Relaxed crystal structures

La3Rh4P4 (Immm), relaxed in r2SCAN:
{"group": "Immm", "cell": {"a": 4.073, "b": 4.112, "c": 24.461}, "sites": [["La", "2a", 0, 0, 0], ["La", "4j", 0.5, 0, 0.3548], ["Rh", "4i", 0, 0, 0.2475], ["Rh", "4j", 0.5, 0, 0.0976], ["P", "4i", 0, 0, 0.4509], ["P", "4j", 0.5, 0, 0.1946]]}
